Computed properties of SrFeRhAs2 (C2)

SrFeRhAs2 was derived from SrFeRhAs2 (I-4m2; itself a constructed crystal) by rearranging the Fe and Rh atoms into a pattern of space group C2.

Method
We optimised the atoms and lattice with plane-wave r2SCAN in our DFT code, keeping the symmetry. We then ran the hybrid HSE06 (our DFT code) on the result. For comparison we relaxed it with PBEsol (our DFT code).

Computing times, on virtual CPUs of a shared AMD EPYC server
Method | k-points | One run
r2SCAN (our DFT code) | 7×7×7 | 3.8 min on 4 CPUs
r2SCAN (VASP) | 7×7×7 | not given
PBEsol (our DFT code) | 7×7×7 | 2.1 min on 4 CPUs
r2SCAN-L (VASP) | 7×7×7 | not given
r2SCAN (our DFT code, second run) | 7×7×7 | 4.2 min on 2 CPUs
HSE06 (our DFT code) | 7×7×7 | 4 min on 16 CPUs
HISS (our DFT code) | 7×7×7 | 7.3 min on 16 CPUs
One run is the wall time to compute the 15-atom cell from scratch, at fixed geometry with those k-points, plus any analysis of its bands, orbitals and charges, which differs between methods.

The properties listed below are for a state with no moment on Fe. HSE06 tends to make a metal's bands too wide and its moments too large, so a GGA is often nearer to measurement. The density of states is a broadened average over interpolated bands, and can be 20% or more from the value at the Fermi level itself. The k-mesh alone can make changes of about 3% in the density of states, so its trend here is hardly resolved.

Structure
The crystal is monoclinic (C2). Its primitive cell in POSCAR format:
SrFeRhAs2
1.0
-3.9883 -3.9883 -0.0087
2.0004 2.0004 5.9868
-7.9819 3.9936 -0.0044
Fe Rh As Sr
3 3 6 3
Direct
0.415 0.5 0.17
0.7521 0.5 0.4958
0.9164 0.5 0.1672
0.0827 0.5 0.8345
0.2519 0.5 0.4962
0.5815 0.5 0.8369
0.7048 0.7097 0.3249
0.0166 0.7161 0.6575
0.3486 0.7125 0.0176
0.6339 0.2875 0.0176
0.9703 0.2903 0.3249
0.3259 0.2839 0.6575
0.9996 0 0.0007
0.3333 0 0.3335
0.6673 0 0.6654

Stability
At 0 K, the machine-learned potential PET-OMat-S finds no imaginary vibration in a supercell of 60 atoms.

Properties
Method | Formation energy (eV/atom) | Volume per atom (Å³) | Density of states within 0.4 eV of E_F (states/eV per atom)
r2SCAN | −0.682 | 19.05 | 0.45
HSE06 | n/a | n/a | 0.30
PBEsol | −0.720 | 18.42 | 0.52

It has no band gap in r2SCAN. It has none in HSE06 or HISS either.